Relaxed structures: C2/m NbAs2(10-1) on I-42m Cu2CdGeSe4(103)

4 cells of NbAs2(10-1) on 2 of Cu2CdGeSe4(103), with [1-21] along [3-1-1]; the film is strained by +3.7% and −4.7% in the plane and +0.5% along its normal. The learned potential PET-MAD placed the film on the substrate, for up to three pairs of terminations. DFT then relaxed up to 6 Å on each side of the interface, with the rest of the substrate held and the rest of the film rigid, and the same atoms of each slab alone.

The interface (64 As, 16 Cd, 32 Cu, 16 Ge, 32 Nb and 64 Se atoms), relaxed in r2SCAN+rVV10:
224
Lattice="2.877 10.2446 0 -11.5081 0 0 0 0 53.76" pbc="T T F"
Se -7.391 6.535 7.457
Se -1.637 6.535 7.457
Se -7.235 2.668 8.19
Se -1.481 2.668 8.19
Ge -8.193 4.721 8.523
Ge -2.439 4.721 8.523
Se -4.079 9.221 8.988
Se 1.675 9.221 8.988
Cu -8.255 0.899 9.336
Cu -2.501 0.899 9.336
Cd -5.693 7.197 9.396
Cd 0.061 7.197 9.396
Se -10.054 4.91 9.924
Se -4.3 4.91 9.924
Cu -5.945 3.094 10.17
Cu -0.191 3.094 10.17
Se -10.232 1.191 10.519
Se -4.477 1.191 10.519
Ge -8.626 9.453 11.006
Ge -2.872 9.453 11.006
Se -7.283 7.546 11.545
Se -1.529 7.546 11.545
Cu -8.648 5.585 11.771
Cu -2.894 5.585 11.771
Se -7.114 3.769 12.155
Se -1.36 3.769 12.155
Cd -8.632 1.634 12.569
Cd -2.878 1.634 12.569
Se -4.204 9.78 12.992
Se 1.55 9.78 12.992
Cu -5.754 7.981 13.341
Cu 0 7.981 13.341
Se -4.427 5.994 13.571
Se 1.327 5.994 13.571
Ge -5.754 4.071 14.116
Ge 0 4.071 14.116
Se -10.181 2.147 14.662
Se -4.427 2.147 14.662
Cu -5.754 0.16 14.891
Cu 0 0.16 14.891
Se -7.081 8.607 15.241
Se -1.327 8.607 15.241
Cd -8.631 6.495 15.666
Cd -2.877 6.495 15.666
Se -7.081 4.383 16.091
Se -1.327 4.383 16.091
Cu -8.631 2.584 16.441
Cu -2.877 2.584 16.441
Se -7.304 0.598 16.67
Se -1.55 0.598 16.67
Ge -5.754 8.919 17.216
Ge 0 8.919 17.216
Se -4.427 6.995 17.762
Se 1.327 6.995 17.762
Cu -5.754 5.008 17.991
Cu 0 5.008 17.991
Se -9.958 3.21 18.341
Se -4.204 3.21 18.341
Cd -5.754 1.098 18.766
Cd 0 1.098 18.766
Se -7.081 9.23 19.191
Se -1.327 9.23 19.191
Cu -8.631 7.432 19.541
Cu -2.877 7.432 19.541
Se -7.304 5.445 19.77
Se -1.55 5.445 19.77
Ge -8.631 3.522 20.316
Ge -2.877 3.522 20.316
Se -7.304 1.598 20.861
Se -1.55 1.598 20.861
Cu -5.754 9.856 21.091
Cu 0 9.856 21.091
Se -4.204 8.058 21.44
Se 1.55 8.058 21.44
Cd -5.754 5.946 21.866
Cd 0 5.946 21.866
Se -9.958 3.834 22.291
Se -4.204 3.834 22.291
Cu -5.754 2.035 22.64
Cu 0 2.035 22.64
Se -10.181 0.049 22.87
Se -4.427 0.049 22.87
Ge -8.631 8.37 23.415
Ge -2.877 8.37 23.415
Se -7.304 6.446 23.961
Se -1.55 6.446 23.961
Cu -8.631 4.459 24.19
Cu -2.877 4.459 24.19
Se -7.081 2.661 24.54
Se -1.327 2.661 24.54
Cd -8.631 0.549 24.965
Cd -2.877 0.549 24.965
Se -4.204 8.681 25.39
Se 1.55 8.681 25.39
Cu -5.754 6.883 25.74
Cu 0 6.883 25.74
Se -4.427 4.896 25.969
Se 1.327 4.896 25.969
Ge -5.793 3.005 26.526
Ge 0.017 2.97 26.551
Se -4.44 1.097 26.984
Se -10.1 1.099 27.144
Cu -8.519 9.37 27.164
Cu -2.859 9.356 27.249
Se -7.123 7.495 27.526
Se -1.402 7.511 27.61
Cd -8.678 5.434 28.1
Cd -2.846 5.357 28.066
Se -7.116 3.324 28.546
Cu -2.735 1.489 28.647
Se -1.205 3.299 28.646
Se 1.283 9.652 28.824
Cu -8.601 1.45 29.033
Se -4.304 9.767 29.088
Ge -5.742 7.925 29.412
Ge -0.167 7.887 29.65
Se 1.033 5.791 30.015
Se -4.58 5.923 30.015
Cu -5.546 3.671 30.316
Se -4.295 1.657 30.371
Cu 0.241 3.572 30.809
Cd -0.745 0.906 30.896
Se -7.348 8.837 30.897
Cu -9.021 7.209 31.136
Se -9.244 2.24 31.241
Se -1.574 8.476 31.533
Cd -6.699 0.6 31.709
Cu -3.497 7.127 31.715
As -3.507 1.182 32.623
As -5.721 3.641 32.67
As -7.743 6.063 32.696
As 1.527 8.726 32.679
As -0.647 3.359 33.013
As -4.823 8.488 33.148
As -10.011 0.906 33.227
As -2.682 5.769 33.389
Nb -7.406 8.547 33.668
Nb -1.058 0.863 33.789
Nb -5.281 5.975 33.825
Nb -3.213 3.41 33.85
Nb -0.568 9.238 34.204
Nb -5.608 1.611 34.363
Nb -7.719 4.159 34.399
Nb 1.715 6.745 34.362
As 1.045 4.231 34.699
As -8.253 1.665 34.785
As -0.995 6.767 34.824
As -3.23 9.331 34.788
As -3.113 1.323 35.503
As -7.357 6.523 35.521
As 1.997 9.059 35.494
As -5.251 3.931 35.563
As 0.048 1.495 36.2
As -2.136 4.032 36.223
As -4.272 6.607 36.218
As -6.436 9.181 36.18
As -1.233 8.842 36.811
As -6.304 1.162 36.882
As -8.454 3.737 36.886
As 0.926 6.289 36.863
Nb -8.961 1.248 37.379
Nb 0.397 3.812 37.357
Nb -1.746 6.361 37.378
Nb -3.906 8.923 37.375
Nb -2.028 2.027 37.947
Nb -4.185 4.588 37.947
Nb -6.343 7.149 37.947
Nb -8.501 9.71 37.947
As -4.718 2.111 38.488
As -6.876 4.672 38.488
As -9.034 7.233 38.488
As 0.317 9.794 38.488
As 0.484 1.772 39.142
As -1.674 4.333 39.142
As -3.831 6.894 39.142
As -5.989 9.455 39.142
As -7.938 1.901 39.843
As -10.096 4.462 39.843
As -0.745 7.024 39.843
As -2.903 9.585 39.843
As -2.74 1.564 40.492
As -4.898 4.125 40.492
As -7.056 6.686 40.492
As 2.294 9.247 40.492
Nb -5.428 1.648 41.035
Nb -7.586 4.209 41.035
Nb 1.765 6.77 41.035
Nb -0.393 9.331 41.035
Nb -10.038 2.442 41.615
Nb -0.687 5.003 41.615
Nb -2.845 7.565 41.615
Nb -5.003 10.126 41.615
As -1.204 2.512 42.121
As -3.362 5.073 42.121
As -5.52 7.634 42.121
As -7.678 10.195 42.121
As -7.543 2.194 42.776
As -9.701 4.755 42.776
As -0.351 7.316 42.776
As -2.508 9.877 42.776
As -4.413 2.298 43.425
As -6.571 4.859 43.425
As -8.729 7.42 43.425
As 0.621 9.982 43.425
As -10.708 2.002 44.252
As -1.357 4.563 44.252
As -3.515 7.125 44.252
As -5.673 9.686 44.252
Nb -1.934 2.025 44.632
Nb -4.092 4.586 44.632
Nb -6.249 7.147 44.632
Nb -8.407 9.708 44.632
Nb -4.351 0.27 45.155
Nb -6.509 2.831 45.155
Nb -8.667 5.392 45.155
Nb 0.683 7.953 45.155
As -6.94 0.36 45.843
As -9.098 2.921 45.843
As 0.253 5.482 45.843
As -1.905 8.043 45.843
As -1.821 0.038 46.346
As -3.978 2.599 46.346
As -6.136 5.16 46.346
As -8.294 7.721 46.346

The strained slab of C2/m NbAs2(10-1) alone (64 As and 32 Nb atoms), relaxed in r2SCAN+rVV10:
96
Lattice="2.877 10.2446 0 -11.5081 0 0 0 0 26.88" pbc="T T F"
As -3.526 1.037 6.568
As -5.684 3.598 6.568
As -7.842 6.159 6.568
As 1.508 8.72 6.568
As -9.923 0.719 7.135
As -0.573 3.28 7.135
As -2.731 5.841 7.135
As -4.889 8.402 7.135
Nb -0.985 0.837 7.74
Nb -3.142 3.398 7.74
Nb -5.3 5.959 7.74
Nb -7.458 8.521 7.74
Nb -5.552 1.616 8.293
Nb -7.71 4.177 8.293
Nb 1.641 6.738 8.293
Nb -0.517 9.3 8.293
As -8.28 1.664 8.695
As 1.07 4.225 8.695
As -1.088 6.786 8.695
As -3.246 9.347 8.695
As -3.061 1.369 9.478
As -5.218 3.93 9.478
As -7.376 6.492 9.478
As 1.974 9.053 9.478
As 0.027 1.488 10.155
As -2.131 4.049 10.155
As -4.289 6.61 10.155
As -6.446 9.171 10.155
As -6.272 1.178 10.818
As -8.43 3.739 10.818
As 0.921 6.301 10.818
As -1.237 8.862 10.818
Nb -8.939 1.257 11.312
Nb 0.411 3.818 11.312
Nb -1.747 6.379 11.312
Nb -3.904 8.94 11.312
Nb -2.023 2.038 11.897
Nb -4.181 4.599 11.897
Nb -6.339 7.16 11.897
Nb -8.497 9.722 11.897
As -4.714 2.122 12.438
As -6.872 4.684 12.438
As -9.029 7.245 12.438
As 0.321 9.806 12.438
As 0.488 1.783 13.092
As -1.669 4.344 13.092
As -3.827 6.905 13.092
As -5.985 9.467 13.092
As -7.934 1.913 13.793
As -10.091 4.474 13.793
As -0.741 7.035 13.793
As -2.899 9.596 13.793
As -2.736 1.575 14.442
As -4.894 4.136 14.442
As -7.052 6.697 14.442
As 2.299 9.259 14.442
Nb -5.424 1.659 14.985
Nb -7.581 4.22 14.985
Nb 1.769 6.782 14.985
Nb -0.389 9.343 14.985
Nb -10.033 2.454 15.565
Nb -0.683 5.015 15.565
Nb -2.841 7.576 15.565
Nb -4.999 10.137 15.565
As -1.2 2.523 16.071
As -3.358 5.084 16.071
As -5.516 7.646 16.071
As -7.673 10.207 16.071
As -7.539 2.205 16.726
As -9.697 4.766 16.726
As -0.346 7.327 16.726
As -2.504 9.888 16.726
As -4.409 2.309 17.375
As -6.567 4.871 17.375
As -8.725 7.432 17.375
As 0.626 9.993 17.375
As -10.703 2.014 18.203
As -1.353 4.575 18.203
As -3.511 7.136 18.203
As -5.669 9.697 18.203
Nb -1.93 2.036 18.583
Nb -4.087 4.597 18.583
Nb -6.245 7.158 18.583
Nb -8.403 9.719 18.583
Nb -4.347 0.281 19.105
Nb -6.505 2.842 19.105
Nb -8.663 5.404 19.105
Nb 0.687 7.965 19.105
As -6.936 0.371 19.794
As -9.093 2.932 19.794
As 0.257 5.493 19.794
As -1.901 8.054 19.794
As -1.816 0.049 20.296
As -3.974 2.61 20.296
As -6.132 5.171 20.296
As -8.29 7.733 20.296

The interface (64 As, 16 Cd, 32 Cu, 16 Ge, 32 Nb and 64 Se atoms), relaxed in r2SCAN+rVV10:
224
Lattice="2.877 10.2446 0 -11.5081 0 0 0 0 51.84" pbc="T T F"
Se -9.833 4.283 6.591
Se -4.079 4.283 6.591
Se -9.633 0.046 6.981
Se -3.879 0.046 6.981
Cu -5.72 5.642 7.298
Cu 0.034 5.642 7.298
Cd -5.28 2.098 7.585
Cd 0.474 2.098 7.585
Se -7.496 6.762 8.086
Se -1.742 6.762 8.086
Cu -8.229 9.204 8.306
Cu -2.475 9.204 8.306
Ge -8.597 4.665 8.588
Ge -2.843 4.665 8.588
Se -7.376 2.647 9.105
Se -1.623 2.647 9.105
Cu -8.934 0.667 9.157
Cu -3.18 0.667 9.157
Se -4.287 9.234 9.747
Se 1.467 9.234 9.747
Cd -5.741 7.03 10.102
Cd 0.013 7.03 10.102
Se -9.973 4.911 10.561
Se -4.218 4.911 10.561
Cu -5.798 3.105 10.851
Cu -0.044 3.105 10.851
Se -10.181 1.147 11.157
Se -4.427 1.147 11.157
Ge -8.631 9.468 11.674
Ge -2.877 9.468 11.674
Se -7.304 7.544 12.219
Se -1.55 7.544 12.219
Cu -8.631 5.557 12.449
Cu -2.877 5.557 12.449
Se -7.081 3.759 12.798
Se -1.327 3.759 12.798
Cd -8.631 1.647 13.224
Cd -2.877 1.647 13.224
Se -4.204 9.78 13.649
Se 1.55 9.78 13.649
Cu -5.754 7.981 13.998
Cu 0 7.981 13.998
Se -4.427 5.994 14.228
Se 1.327 5.994 14.228
Ge -5.754 4.071 14.773
Ge 0 4.071 14.773
Se -10.181 2.147 15.319
Se -4.427 2.147 15.319
Cu -5.754 0.16 15.548
Cu 0 0.16 15.548
Se -7.081 8.607 15.898
Se -1.327 8.607 15.898
Cd -8.631 6.495 16.323
Cd -2.877 6.495 16.323
Se -7.081 4.383 16.748
Se -1.327 4.383 16.748
Cu -8.631 2.584 17.098
Cu -2.877 2.584 17.098
Se -7.304 0.598 17.327
Se -1.55 0.598 17.327
Ge -5.754 8.919 17.873
Ge 0 8.919 17.873
Se -4.427 6.995 18.419
Se 1.327 6.995 18.419
Cu -5.754 5.008 18.648
Cu 0 5.008 18.648
Se -9.958 3.21 18.998
Se -4.204 3.21 18.998
Cd -5.754 1.098 19.423
Cd 0 1.098 19.423
Se -7.081 9.23 19.848
Se -1.327 9.23 19.848
Cu -8.631 7.432 20.198
Cu -2.877 7.432 20.198
Se -7.304 5.445 20.427
Se -1.55 5.445 20.427
Ge -8.631 3.522 20.973
Ge -2.877 3.522 20.973
Se -7.304 1.598 21.518
Se -1.55 1.598 21.518
Cu -5.754 9.856 21.748
Cu 0 9.856 21.748
Se -4.204 8.058 22.097
Se 1.55 8.058 22.097
Cd -5.754 5.946 22.523
Cd 0 5.946 22.523
Se -9.958 3.834 22.948
Se -4.204 3.834 22.948
Cu -5.754 2.035 23.297
Cu 0 2.035 23.297
Se -10.181 0.049 23.527
Se -4.427 0.049 23.527
Ge -8.631 8.37 24.072
Ge -2.877 8.37 24.072
Se -7.304 6.446 24.618
Se -1.55 6.446 24.618
Cu -8.631 4.459 24.847
Cu -2.877 4.459 24.847
Se -1.368 2.615 25.162
Se -7.015 2.701 25.202
Cd -8.678 0.694 25.61
Cd -2.936 0.544 25.659
Se -4.331 8.74 25.921
Se 1.534 8.696 26.051
Cu 0.063 6.846 26.348
Cu -5.736 6.841 26.413
Se 1.243 4.797 26.565
Se -4.347 4.933 26.713
Ge -0.125 2.91 27.197
Ge -5.695 3.008 27.205
Se -10.213 1.012 27.736
Cu -2.91 9.489 27.664
Se -4.346 1.103 27.824
Se -1.449 7.65 27.995
Cu -8.615 9.219 27.968
Se -7.157 7.388 28.273
Cd -8.567 5.223 28.543
Cd -2.858 5.554 28.931
Se -7.036 3.204 29.141
Se -1.464 3.259 29.127
Cu -8.388 1.22 29.303
Se -4.532 9.277 29.376
Cu -2.795 1.367 29.846
Se 1.603 9.708 29.907
Se 0.915 6.097 30.074
Ge -0.362 8.188 30.054
Ge -6.46 7.692 30.63
Se -4.775 5.906 30.878
As -8.87 1.168 31.628
As -1.708 6.109 31.618
As -3.702 8.962 31.612
As 0.508 3.58 31.665
As -3.762 0.914 31.998
As -8.021 5.945 32.082
As -5.904 3.384 32.292
As 1.332 8.557 32.276
Nb -1.268 8.574 32.646
Nb 0.879 6 32.717
Nb -6.345 0.975 32.816
Nb -8.456 3.477 32.774
Nb -3.746 6.766 33.234
Nb -5.868 9.322 33.249
Nb -1.523 4.193 33.336
Nb -10.876 1.675 33.393
As -2.117 1.685 33.699
As -4.23 4.284 33.827
As -6.431 6.816 33.771
As -8.506 9.444 33.789
As -1.226 6.561 34.45
As -3.363 9.095 34.445
As -8.401 1.414 34.512
As 0.958 3.993 34.503
As -5.294 1.544 35.195
As -7.467 4.091 35.192
As -9.6 6.676 35.166
As -0.26 9.215 35.162
As -4.422 6.343 35.812
As -6.561 8.883 35.815
As -0.112 1.227 35.871
As -2.266 3.785 35.86
Nb -2.773 1.297 36.336
Nb -4.927 3.861 36.375
Nb -7.091 6.415 36.354
Nb 2.262 8.984 36.35
Nb -7.359 2.079 36.922
Nb -9.517 4.64 36.922
Nb -0.167 7.201 36.922
Nb -2.324 9.762 36.922
As -10.05 2.163 37.462
As -0.699 4.724 37.462
As -2.857 7.285 37.462
As -5.015 9.847 37.462
As -4.847 1.824 38.116
As -7.005 4.385 38.116
As -9.163 6.946 38.116
As 0.187 9.508 38.116
As -1.761 1.953 38.818
As -3.919 4.514 38.818
As -6.077 7.076 38.818
As -8.235 9.637 38.818
As -8.072 1.616 39.466
As -10.23 4.177 39.466
As -0.879 6.738 39.466
As -3.037 9.299 39.466
Nb -10.76 1.7 40.009
Nb -1.409 4.261 40.009
Nb -3.567 6.822 40.009
Nb -5.725 9.383 40.009
Nb -3.861 2.494 40.59
Nb -6.019 5.056 40.59
Nb -8.177 7.617 40.59
Nb 1.174 10.178 40.59
As -4.378 0.003 41.095
As -6.536 2.564 41.095
As -8.694 5.125 41.095
As 0.657 7.686 41.095
As -1.367 2.246 41.75
As -3.524 4.807 41.75
As -5.682 7.368 41.75
As -7.84 9.929 41.75
As -9.745 2.35 42.399
As -0.395 4.912 42.399
As -2.552 7.473 42.399
As -4.71 10.034 42.399
As -4.531 2.054 43.227
As -6.689 4.615 43.227
As -8.847 7.177 43.227
As 0.504 9.738 43.227
Nb -7.265 2.077 43.607
Nb -9.423 4.638 43.607
Nb -0.073 7.199 43.607
Nb -2.231 9.76 43.607
Nb -9.683 0.322 44.129
Nb -0.333 2.883 44.129
Nb -2.49 5.444 44.129
Nb -4.648 8.005 44.129
As -0.763 0.412 44.818
As -2.921 2.973 44.818
As -5.079 5.534 44.818
As -7.237 8.095 44.818
As -7.152 0.09 45.32
As -9.31 2.651 45.32
As 0.04 5.212 45.32
As -2.117 7.773 45.32
